Relaxed surfaces of InGe6Te8 (R-3)

Miller indices refer to the conventional cell with roughly a = 10.0 Å, c = 16.3 Å. A slab's termination, or an adsorbate's site, needn't be the most stable one. Unless it was free, the lattice is the bulk crystal's, which may come from another functional.

A (0001) slab (12 Ge, 2 In and 16 Te atoms), relaxed in r2SCAN+rVV10:
30
Lattice="9.7449 0 0 -4.8724 8.4393 0 0 0 23.2228" pbc="T T F"
Te 0.806 2.32 7.117
Te -3.266 6.581 7.117
Te 2.46 7.977 7.117
Te 4.872 2.813 7.672
Ge -1.246 3.629 8.483
Ge 2.353 5.546 8.483
Ge -1.107 7.704 8.483
In 0 0 8.799
Ge 5.954 0.728 9.087
Ge 2.526 2.919 9.087
Ge 6.137 4.792 9.087
Te 0 5.626 9.857
Te 2.444 0.443 10.473
Te 8.139 1.895 10.473
Te 4.034 6.101 10.473
Te 1.606 3.731 12.749
Te -2.444 5.183 12.749
Te 0.838 7.965 12.749
Te 0 0 13.366
Ge 3.607 0.834 14.136
Ge 7.218 2.707 14.136
Ge 3.791 4.898 14.136
In 0 5.626 14.424
Ge 7.392 0.081 14.74
Ge 1.246 1.998 14.74
Ge 5.979 6.361 14.74
Te 4.872 2.813 15.551
Te -0.806 3.306 16.105
Te 2.413 6.088 16.105
Te -1.606 7.485 16.105

A (01-15) slab (24 Ge, 4 In and 32 Te atoms), relaxed in r2SCAN+rVV10 with the first 23 atoms held:
60
Lattice="9.7449 0 0 4.8724 15.1228 0 0 0 27.4356" pbc="T T F"
Ge 3.778 5.308 11.598
In 9.745 6.122 11.665
Ge 5.966 6.935 11.732
Ge 7.222 3.286 12.397
Te 10.606 14.943 12.365
Te 8.165 8.506 12.512
Te 9.745 0.511 12.774
Ge 3.617 1.524 13.093
Te 2.441 7.119 13.061
Ge 1.255 2.871 13.338
Te 7.304 12.399 13.37
Te 4.872 3.884 13.656
Te 11.324 11.011 13.918
Ge 7.396 1.108 14.034
Te 8.883 4.574 14.065
Ge 13.523 12.582 14.698
In 9.745 13.395 14.765
Ge 5.966 14.209 14.832
Te 5.734 7.094 15.465
Ge 7.222 10.56 15.497
Te 3.293 0.657 15.612
Te 9.745 7.784 15.874
Te 12.186 14.392 16.161
Te 6.548 11.941 7.837
Te 10.94 13.779 7.91
Te 8.587 1.295 8.85
Ge 8.65 13.105 8.995
Te 10.591 7.585 9.222
In 5.146 14.115 9.311
Ge 11.966 11.107 9.411
Ge 6.073 0.832 9.461
Te 4.895 8.343 9.611
Te 2.751 0.111 10.015
Ge 8.485 9.234 9.96
Te 7.315 5.102 10.285
Ge 6.158 10.666 10.307
Te 1.596 3.738 10.819
Ge 12.28 8.852 10.849
Te 9.702 11.505 10.825
Te 13.681 12.293 11.096
Ge 3.592 8.817 16.165
Te 2.448 4.613 16.546
Ge 10.99 10.173 16.466
Te 4.866 11.148 16.758
Ge 7.391 8.443 17.12
Te 8.876 11.878 17.159
Te 6.537 3.042 17.266
Ge 8.666 4.897 17.89
In 4.98 5.714 17.951
Ge 10.841 6.505 17.999
Ge 2.773 0.825 18.297
Te 5.496 14.611 18.507
Ge 2.309 3.202 18.716
Te 3.281 7.995 18.734
Ge 8.355 1.251 18.85
Te 7.333 6.664 19.374
Te 4.793 0.046 19.61
Ge 6.071 2.369 19.854
Te 9.727 3.354 19.906
Te 4.035 4.151 20.385
